Relaxed structures: Fm-3m BaO(100) on I4/mmm Sr2ZnN2(001)

1 cell of BaO(100) on 1 of Sr2ZnN2(001), with [01-1] along [010]; the film is strained by −1.5% and −1.5% in the plane and +1.3% along its normal. The learned potential PET-MAD placed the film on the substrate, for up to three pairs of terminations. DFT then relaxed up to 6 Å on each side of the interface, with the rest of the substrate held and the rest of the film rigid, and the same atoms of each slab alone.

The interface (7 Ba, 8 N, 7 O, 8 Sr and 4 Zn atoms), relaxed in r2SCAN+rVV10:
34
Lattice="3.8412 0 0 0 3.8412 0 0 0 56" pbc="T T F"
Sr 0.005 0.002 6.714
N 1.924 1.92 7.003
Zn 1.922 1.922 8.824
N 1.92 1.92 10.648
Sr 3.837 0 10.829
Sr 1.921 1.921 13.174
N 0 0 13.37
Zn 0 0 15.196
N 0 0 17.022
Sr 1.921 1.921 17.218
Sr 0 0 19.566
N 1.921 1.921 19.762
Zn 1.921 1.921 21.588
N 1.921 1.921 23.414
Sr 0 0 23.61
Sr 1.921 1.921 25.947
N 0 0.001 26.145
Zn 0.002 0.002 27.963
N 0.003 0.003 29.785
Sr 1.924 1.923 29.984
Ba 0.005 0.003 32.534
O 1.923 1.925 32.489
O 0.006 0.006 35.349
Ba 1.926 1.925 35.325
Ba 0.006 0.006 38.113
O 1.927 1.926 38.113
O 0.006 0.006 40.907
Ba 1.927 1.926 40.907
Ba 0.006 0.006 43.701
O 1.927 1.926 43.701
Ba 1.929 1.93 46.508
O 0.002 0.01 46.569
O 1.924 1.92 49.12
Ba 0.006 0.004 49.277

The strained slab of Fm-3m BaO(100) alone (7 Ba and 7 O atoms), relaxed in r2SCAN+rVV10:
14
Lattice="3.8412 0 0 0 3.8412 0 0 0 30.24" pbc="T T F"
Ba 0.008 0.01 6.758
O 1.928 1.929 6.909
O 0.008 0.01 9.433
Ba 1.929 1.93 9.522
Ba 0.009 0.01 12.326
O 1.93 1.93 12.326
O 0.009 0.01 15.12
Ba 1.93 1.93 15.12
Ba 0.009 0.01 17.914
O 1.93 1.93 17.914
Ba 1.933 1.933 20.721
O 0.005 0.014 20.782
O 1.927 1.924 23.334
Ba 0.01 0.008 23.49
